Relaxed structures: amorphous Al52Lu40Zr8 oxide

A learned potential made each cell by melting and quenching, and DFT then relaxed it at 0 K.

A cell of the glass, with its volume free (Al20Lu16O60Zr3), relaxed in r2SCAN+rVV10:
99
Lattice="10.6717 0 0 0 10.6717 0 0 0 10.6717" pbc="T T T"
O 7.15 6.568 0.081
O 6.889 3.183 0.232
Al 3.389 6.145 0.341
O 9.303 8.83 0.272
O 0.791 0.442 0.452
Al 5.713 7.59 0.529
O 4.734 0.033 0.894
O 7.58 0.382 1.003
Al 0.631 2.254 1.077
O 4.337 3.171 1.09
Al 7.832 2.151 1.227
O 10.344 6.501 1.183
O 9.562 2.1 1.253
O 2.418 5.371 1.59
O 4.783 6.386 1.557
Lu 2.636 10.392 1.616
Lu 8.468 7.257 1.784
Al 6.163 10.315 1.841
Lu 9.855 10.349 1.802
Lu 5.951 4.397 1.889
O 5.99 8.528 2.016
O 0.481 3.889 2.236
Al 0.79 5.626 2.152
O 1.587 1.657 2.489
Lu 2.88 3.433 2.597
O 3.133 8.252 2.598
O 7.486 2.912 2.841
O 0.918 9.58 2.835
O 7.119 5.932 2.862
O 8.729 8.896 3.017
Al 4.706 7.544 3.111
O 6.205 0.322 3.517
Lu 9.633 3.03 3.472
O 9.565 0.823 3.625
O 3.29 0.323 3.688
O 4.799 3.78 3.693
O 0.919 6.61 3.722
Al 1.715 8.23 3.65
O 9.303 5.195 4.212
Al 4.722 10.47 4.424
Lu 1.2 0.552 4.484
Al 7.596 5.607 4.481
O 5.017 8.789 4.48
Lu 6.226 2.393 4.625
O 4.551 6.419 4.572
O 2.301 3.948 4.704
Lu 8.381 10.051 4.674
Al 10.522 6.105 5.084
O 0 2.453 5.308
O 1.688 8.879 5.298
O 7.2 7.023 5.423
O 6.973 4.287 5.464
Zr 3.941 4.668 5.563
O 9.839 7.618 5.84
O 5.038 0.591 5.991
O 7.715 1.19 5.977
O 10.191 10.38 6.001
O 4.889 3.007 6.226
Al 1.368 3.332 6.206
Zr 5.344 7.736 6.181
O 2.173 1.463 6.307
O 0.394 5.013 6.339
Al 0.326 8.858 6.408
O 7.206 9.235 6.49
Al 8.27 7.443 6.806
Al 6.541 0.16 6.894
Zr 9.62 1.618 6.945
Al 3.797 1.797 6.879
O 2.776 3.904 7.234
Al 7.296 4.411 7.205
O 3.99 6.351 7.172
O 8.534 5.7 7.255
O 4.529 9.085 7.52
O 8.578 3.265 7.574
Al 9.895 4.557 7.672
O 0.414 2.96 7.808
O 6.35 6.948 7.953
O 0.795 8.483 8.031
O 5.968 4.418 8.324
Lu 2.82 8.084 8.449
O 8.709 8.112 8.47
O 6.619 0.584 8.574
O 9.947 0.572 8.62
O 3.853 1.482 8.631
Al 4.977 5.873 8.62
Lu 1.79 4.449 9.1
O 10.482 5.317 9.114
Lu 1.456 0.911 9.157
Al 7.297 7.503 9.284
Lu 4.814 10.254 9.418
Lu 8.316 10.205 9.605
Lu 5.07 2.981 9.788
O 3.92 4.884 9.763
Lu 10.565 7.323 9.792
O 2.721 9.819 9.751
O 1.998 6.68 9.931
O 4.492 7.281 9.899
O 6.501 8.907 10.046
O 1.587 2.77 10.366

A cell of the glass, with its volume free (Al21Lu15O60Zr3), relaxed in r2SCAN+rVV10:
99
Lattice="10.6955 0 0 0 10.6955 0 0 0 10.6955" pbc="T T T"
O 9.077 7.222 0.033
Al 0.166 7.346 0.009
O 10.386 3.569 0.231
O 9.819 0.562 0.338
Al 5.815 9.858 0.541
O 2.239 0.67 0.582
O 3.171 4.097 0.709
O 5.758 3.182 0.931
O 7.367 10.639 0.949
O 8.362 2.406 1.096
Al 7.895 6.414 1.115
Lu 0.714 10.006 1.347
Lu 3.824 2.01 1.369
O 0.813 7.823 1.545
O 4.627 8.974 1.456
O 4.929 5.775 1.587
Al 9.388 3.84 1.725
Al 8.62 0.775 1.925
O 7.836 4.865 2.137
Al 5.229 7.445 2.145
O 6.998 7.601 2.072
Al 6.074 4.393 2.187
O 10.62 5.127 2.204
Al 3.358 4.771 2.369
O 9.499 10.006 2.543
Al 0.498 6.749 2.901
O 2.301 3.233 3.012
O 10.005 2.94 3.244
O 2.144 5.78 3.155
O 9.353 7.039 3.204
O 4.472 1.122 3.296
O 4.765 4 3.314
O 1.609 10.158 3.291
Al 0.784 4.079 3.377
Lu 3.74 9.759 3.351
O 7.914 1.311 3.549
Zr 8.249 8.686 3.512
O 4.427 7.556 3.663
O 6.284 9.548 3.874
O 0.967 7.742 4.325
Al 8.847 2.466 4.531
Al 0.602 9.425 4.578
Lu 6.24 0.766 4.761
Lu 3.528 2.812 4.842
O 0.199 4.855 4.94
O 7.776 3.824 5.011
Lu 8.869 5.67 5.027
Lu 2.811 6.898 5.042
O 7.711 7.531 5.23
O 9.612 9.222 5.168
O 3.572 9.1 5.404
Lu 5.616 8.262 5.631
O 1.509 2.591 5.778
O 2.844 4.849 5.896
O 3.902 1.03 6.001
O 9.284 1.786 6.105
O 1.265 10.18 6.053
Al 1.233 4.245 6.22
O 4.632 6.595 6.197
O 7.43 10.216 6.238
O 4.956 3.539 6.515
Al 8.388 8.733 6.472
O 6.726 1.798 6.718
Al 3.119 10.236 6.663
Lu 0.45 1.283 7.023
Zr 7.034 3.783 7.137
Al 4.352 5.142 7.058
O 8.48 5.239 7.148
O 1.805 7.401 7.162
Al 8.152 0.851 7.363
O 6.776 8.159 7.508
O 4.641 10 7.721
Lu 0.53 8.959 7.828
Lu 4.777 1.618 7.903
O 0.923 4.623 7.864
O 9.265 8.044 7.887
O 5.976 5.331 8.024
O 9.616 10.617 8.006
O 2.148 10.62 8.219
Al 1.86 6.097 8.264
Al 6.091 9.45 8.452
O 3.415 5.317 8.623
Lu 7.713 6.583 8.661
O 7.088 0.212 8.812
O 8.502 2.268 8.95
O 6.007 3.03 9.015
O 0.668 1.949 9.155
O 3.236 2.377 9.276
Al 2.156 1.027 9.572
Lu 1.579 3.954 9.913
O 1.159 6.219 9.867
Lu 8.779 9.619 9.871
O 6.468 8.745 10.022
O 0.255 8.982 9.986
Al 9.851 2.11 10.101
Lu 5.046 4.754 10.055
Zr 6.894 1.871 10.4
O 6.942 5.715 10.494
O 5.12 0.713 10.672

A cell of the glass, with its volume free (Al20Lu16O60Zr3), relaxed in r2SCAN+rVV10:
99
Lattice="10.7472 0 0 0 10.7472 0 0 0 10.7472" pbc="T T T"
O 3.369 4.939 0.008
Al 4.868 3.966 0.202
Al 2.089 0.391 0.338
O 0.928 6.85 0.347
O 8.708 5.06 0.443
O 3.494 7.695 0.356
O 9.391 8.355 0.538
O 6.693 1.903 0.573
Al 7.641 8.808 0.625
O 6.329 9.959 0.657
Lu 2.121 3.336 0.772
O 3.827 10.741 0.883
O 6.12 4.914 1.022
O 9.344 1.957 1.052
O 6.823 7.276 1.1
Al 5.53 0.652 1.161
Lu 10.104 10.561 1.216
O 1.358 9.768 1.326
O 4.307 2.906 1.59
Lu 10.526 5.424 1.611
O 1.55 1.536 1.766
Lu 7.846 3.44 1.79
Lu 2.567 8.261 2.188
O 8.268 9.744 2.226
Al 5.892 6.334 2.433
O 1.184 4.124 2.527
O 5.573 0.362 2.955
O 4.665 7.534 2.995
Lu 3.202 0.836 3.102
Al 4.963 3.373 3.229
O 9.402 3.83 3.178
O 10.424 6.693 3.231
O 10.242 0.515 3.308
Zr 0.167 2.4 3.317
O 4.869 5.116 3.428
O 7.401 6.142 3.369
Lu 8.681 7.866 3.444
O 6.667 3.131 3.476
O 2.239 6.636 3.488
Al 7.187 10.522 3.451
O 2.804 9.663 3.957
O 6.9 8.908 4.207
O 4.028 2.409 4.294
Al 3.723 6.128 4.339
O 1.613 1.394 4.536
Zr 0.839 5.654 4.633
Lu 4.767 8.977 4.594
Lu 7.529 4.59 4.829
O 7.872 0.351 4.955
Lu 0.458 10.345 5.074
O 0.507 3.557 5.219
O 2.739 4.927 5.246
O 9.464 8.819 5.271
O 9.45 5.447 5.697
O 4.108 7.261 5.732
Lu 2.637 2.864 5.816
Al 7.611 9.378 5.867
O 0.848 6.969 6.113
O 8.465 3.027 6.188
Al 9.958 3.857 6.345
O 5.742 9.909 6.255
Al 8.337 1.228 6.405
O 6.156 4.914 6.431
O 10.17 0.956 6.598
O 7.495 7.712 6.61
Lu 9.565 7.223 6.982
O 1.389 9.82 7.027
Lu 2.455 7.852 7.218
Al 5.402 0.522 7.288
O 3.94 1.492 7.251
O 6.788 1.591 7.272
Lu 5.806 6.817 7.437
O 8.322 10.182 7.392
O 10.503 4.172 7.944
O 2.456 3.514 7.956
Lu 6.684 3.61 8.022
Zr 10.599 10.465 8.24
O 4.222 7.934 8.41
Al 1.313 4.596 8.636
O 10.526 8.497 8.619
Al 3.556 2.379 8.719
O 1.956 6.238 8.691
Al 7.372 10.023 8.879
O 5.682 10.606 8.89
O 6.582 5.587 9.114
O 9.504 6.235 9.114
O 8.415 3.13 9.365
O 5.004 3.189 9.363
Al 9.583 4.487 9.553
O 7.138 8.429 9.581
O 8.629 0.117 9.849
O 0.639 0.253 9.966
O 2.714 1.787 10.102
Al 10.327 7.513 10.057
Lu 4.894 8.969 10.141
O 0.53 4.255 10.294
Al 2.554 6.468 10.349
Al 8.246 1.717 10.424
Al 7.203 5.963 10.685

A cell of the glass, with its volume free (Al20Lu16O60Zr3), relaxed in r2SCAN+rVV10:
99
Lattice="10.7623 0 0 0 10.7623 0 0 0 10.7623" pbc="T T T"
O 5.748 6.564 0.093
O 8.736 6.858 0.136
O 2.892 6.608 0.436
O 0.349 8.366 0.364
O 3.568 0.963 0.536
Al 9.255 8.517 0.857
O 8.461 1.148 0.975
Al 1.305 7.028 1.02
O 7.346 8.919 1.03
Al 4.358 7.097 1.136
O 4.783 8.807 1.051
Lu 9.805 4.878 1.158
O 0.196 3.106 1.265
O 3.577 3.99 1.327
Al 0.911 9.895 1.31
Lu 2.148 2.468 1.52
O 7.635 4.838 1.491
Zr 7.119 6.763 1.872
O 10.035 9.872 2.02
O 5.775 0.374 2.131
O 2.178 8.782 2.066
Lu 3.734 10.427 2.196
O 1.637 0.491 2.326
O 8.892 7.548 2.433
Al 9.019 0.475 2.472
Al 6.696 9.668 2.516
O 4.879 6.166 2.569
O 0.653 6.515 2.611
Al 4.434 4.468 2.824
O 5.89 3.424 2.896
Al 7.543 4.169 3.185
O 9.405 4.281 3.209
O 6.145 8.294 3.387
O 9.957 1.448 3.484
O 7.792 10.605 3.613
O 3.859 1.431 3.722
Al 0.791 0.877 3.776
O 7.417 5.844 3.845
Lu 6.032 1.579 3.989
Lu 9.612 6.3 3.999
Lu 1.473 8.141 4.011
O 1.329 2.451 4.384
O 3.594 4.219 4.429
O 7.66 3.095 4.675
Al 3.036 2.583 4.802
O 1.169 10.269 4.797
Lu 9.985 3.217 4.961
O 10.401 7.964 5.013
Lu 6.198 7.049 5.128
Lu 9.13 9.796 5.569
O 2.191 7.051 5.711
O 10.368 5.315 5.796
O 9.905 1.341 6.044
O 7.586 8.33 6.018
O 5.605 2.149 6.147
O 5.822 5.01 6.112
Al 6.747 3.519 6.172
O 2.901 1.986 6.463
Lu 3.747 5.501 6.612
O 4.656 7.502 6.618
Lu 1.106 0.632 6.71
Zr 0.428 7.059 6.791
O 4.583 10.359 6.767
O 7.937 0.043 7.135
O 10.644 9.291 7.065
Al 4.396 1.32 7.161
O 8.08 3.14 7.309
Lu 6.452 9.39 7.507
Al 8.929 1.428 7.576
Zr 3.424 8.799 7.714
O 1.393 5.17 8.101
O 1.733 7.883 8.31
O 10.555 1.009 8.395
O 9.826 6.719 8.409
O 2.291 10.572 8.36
O 4.306 5.192 8.723
O 7.39 5.412 8.797
O 4.273 1.569 8.908
Al 7.907 3.623 9.057
Al 10.709 5.335 9.082
O 7.131 8.192 9.109
O 4.665 8.822 9.137
Lu 0.353 9.484 9.122
Al 8.249 6.888 9.212
O 8.319 1.75 9.313
Al 5.827 5.244 9.615
Al 2.68 1.009 9.694
O 9.594 4.045 9.664
O 1.905 2.631 10.015
O 6.317 3.54 9.955
Lu 2.634 4.768 9.977
O 6.397 10.628 9.985
O 9.221 9.717 10.147
Al 8.078 0.237 10.266
Lu 10.436 1.971 10.315
Al 5.984 8.858 10.396
O 1.129 0.188 10.635
Lu 5.514 1.687 10.714
O 0.66 5.68 10.672

A cell of the glass, with its volume free (Al21Lu15O62Zr4), relaxed in r2SCAN+rVV10:
102
Lattice="10.8263 0 0 0 10.8263 0 0 0 10.8263" pbc="T T T"
Al 0.826 10.379 0.016
Al 1.347 4.354 0.225
Lu 7.422 9.243 0.217
O 4.871 0.867 0.268
O 5.219 6.435 0.272
Lu 4.03 9.625 0.357
Al 9.547 5.017 0.53
Lu 9.057 1.958 0.626
O 4.556 3.846 0.748
O 2.292 0.044 0.817
Lu 3.214 2.126 0.979
O 0.201 5.935 1.041
O 8.181 0.053 1.206
O 0.406 9.144 1.212
O 7.025 2.573 1.305
O 8.584 7.854 1.375
Zr 6.259 4.772 1.504
O 5.792 9.494 1.61
O 1.676 3.495 1.752
O 8.431 4.709 1.833
Lu 5.937 0.929 2.297
O 3.497 9.07 2.472
O 9.849 2.042 2.665
O 4.211 2.093 2.835
Zr 1.692 9.752 2.761
O 6.301 6.493 2.86
Al 7.763 7.495 2.915
Lu 0.023 6.571 3.197
Lu 8.864 10.413 3.241
Zr 0.876 2.671 3.44
O 6.06 3.888 3.408
Al 5.265 9.155 3.367
O 1.604 0.759 3.476
Lu 8.128 3.167 3.565
O 7.215 9.011 3.634
O 10.74 8.815 3.67
O 7.483 1.117 3.9
Al 4.441 3.278 4.147
O 0.301 4.593 4.071
O 8.846 6.784 4.109
O 1.933 6.993 4.06
O 5.062 10.72 4.152
Al 5.398 6.32 4.378
O 4.616 7.902 4.508
O 2.595 3.082 4.65
O 4.258 5.044 4.8
Al 2.947 8.041 5.102
O 2.022 9.59 5.095
O 9.853 10.646 5.165
O 10.672 2.428 5.314
O 8.611 4.396 5.293
Al 0.231 9.391 5.301
Lu 2.146 5.171 5.361
Al 8.139 6.054 5.569
Lu 3.1 0.955 5.702
O 4.977 2.49 5.721
Lu 6.329 0.67 5.826
Al 10.25 4.09 5.846
O 6.418 6.107 5.769
Al 9.744 1.213 6.174
O 0.171 5.656 6.275
O 8.128 1.821 6.455
O 2.755 7.146 6.585
Lu 5.196 4.542 6.931
O 10.746 8.643 6.86
O 4.388 10.558 6.869
O 8.722 6.946 7.028
O 6.895 9.49 7.107
Al 10.487 6.918 7.299
O 2.748 4.609 7.417
O 2.142 1.828 7.494
O 9.952 3.485 7.539
O 10.358 0.526 7.673
Al 8.271 2.959 7.797
O 7.235 4.392 7.797
Al 7.78 8.227 7.874
Al 5.589 10.248 8.11
O 6.186 1.034 8.293
Al 10.396 9.738 8.267
Al 2.908 3.116 8.379
Zr 2.568 6.606 8.524
O 4.653 5.992 8.591
O 0.524 6.756 8.805
Lu 0.222 2.216 8.905
O 4.554 3.446 8.905
O 6.884 7.16 8.949
O 8.975 8.928 9.071
Al 7.517 5.507 9.173
O 8.342 2.351 9.441
O 0.762 9.354 9.456
Al 5.203 7.413 9.583
O 3.47 8.055 9.631
O 5.662 9.259 9.621
O 2.035 2.929 9.942
Lu 6.129 2.317 9.969
O 8.987 5.959 10.01
Al 4.456 4.954 10.164
O 6.604 4.528 10.283
O 2.619 5.359 10.251
O 10.634 0.865 10.514
Lu 10.395 7.674 10.568
O 10.49 3.686 10.704

A cell of the glass, with its volume free (Al20Lu16O60Zr3), relaxed in r2SCAN+rVV10:
99
Lattice="10.6895 0 0 0 10.6895 0 0 0 10.6895" pbc="T T T"
Al 3.491 10.26 0.008
O 5.114 6.105 0.103
O 9.529 9.037 0.087
O 2 9.133 0.069
O 10.154 0.919 0.175
O 1.501 3.189 0.414
O 0.515 6.826 0.42
Al 8.676 10.582 0.421
O 4.442 8.717 0.517
Al 1.022 1.511 0.69
Zr 6.006 1.825 0.736
Al 0.815 4.918 0.687
Al 0.466 8.593 0.754
O 4.454 0.458 1.349
O 6.861 7.981 1.294
O 2.416 5.464 1.4
O 8.631 6.255 1.612
O 7.554 0.162 1.825
O 4.71 3.05 1.812
Lu 8.424 4.192 1.838
O 1.532 0.814 2.162
O 10.647 4.507 2.184
Lu 5.747 9.522 2.279
O 7.051 2.593 2.386
O 0.255 8.694 2.491
Al 7.107 6.836 2.705
Lu 3.12 2.007 2.803
O 6.632 5.116 2.824
O 9.747 1.925 3.061
Al 5.677 3.679 3.199
Lu 10.097 6.825 3.216
Lu 2.552 5.155 3.459
Lu 0.035 10.603 3.466
Al 10.601 3.423 3.588
O 5.719 7.753 3.645
Zr 7.87 1.326 3.846
O 8.245 7.462 3.919
O 1.559 3.087 4.127
O 4.252 4.106 4.216
O 9.13 4.252 4.151
O 3.103 7.034 4.244
O 6.181 10.571 4.159
O 8.81 10.353 4.387
O 0.823 5.868 4.455
O 3.523 1.062 4.57
O 6.02 2.425 4.655
Al 4.64 7.333 5.006
Al 5.149 0.918 5.093
Lu 7.418 8.941 5.246
O 0.846 0.32 5.302
Al 1.714 7.078 5.474
O 8.392 2.159 5.708
O 0.18 8.107 5.663
Al 8.53 3.995 5.766
Lu 2.146 1.848 6.102
O 2.527 8.578 6.124
Lu 5.246 3.925 6.25
O 7.104 4.89 6.194
O 5.472 8.387 6.216
O 4.641 6.039 6.268
Al 1.122 9.647 6.386
O 4.976 0.52 6.745
O 2.075 5.91 6.82
O 8.227 7.728 6.799
Al 7.975 1.318 7.218
O 9.529 4.267 7.158
Al 9.876 8.035 7.163
O 7.425 10.358 7.309
O 3.779 2.677 7.447
Lu 6.555 6.637 7.442
Lu 3.934 9.357 7.449
O 2.158 0.092 7.465
O 10.504 9.611 7.655
O 6.644 2.393 7.832
Al 3.565 5.958 7.823
O 1.256 2.739 8.101
Lu 0.555 5.06 8.054
Al 5.061 1.578 8.194
O 9.263 1.679 8.324
O 5.023 4.917 8.381
O 10.29 6.915 8.42
Lu 0.381 0.653 8.723
O 3.763 7.506 8.652
Al 6.653 9.994 8.853
Lu 8.535 3.599 8.961
O 7.466 5.646 9.229
O 6.621 8.275 9.2
O 4.842 10.558 9.177
O 2.482 5.1 9.287
Zr 2.801 3.045 9.396
O 4.741 2.404 9.827
Al 5.963 4.868 9.891
O 7.31 0.39 10.068
O 10.072 4.639 10.147
O 2.286 0.983 10.166
Lu 9.065 6.876 10.219
Al 5.785 7.71 10.642
O 7.016 3.583 10.671
Lu 2.953 7.001 10.666
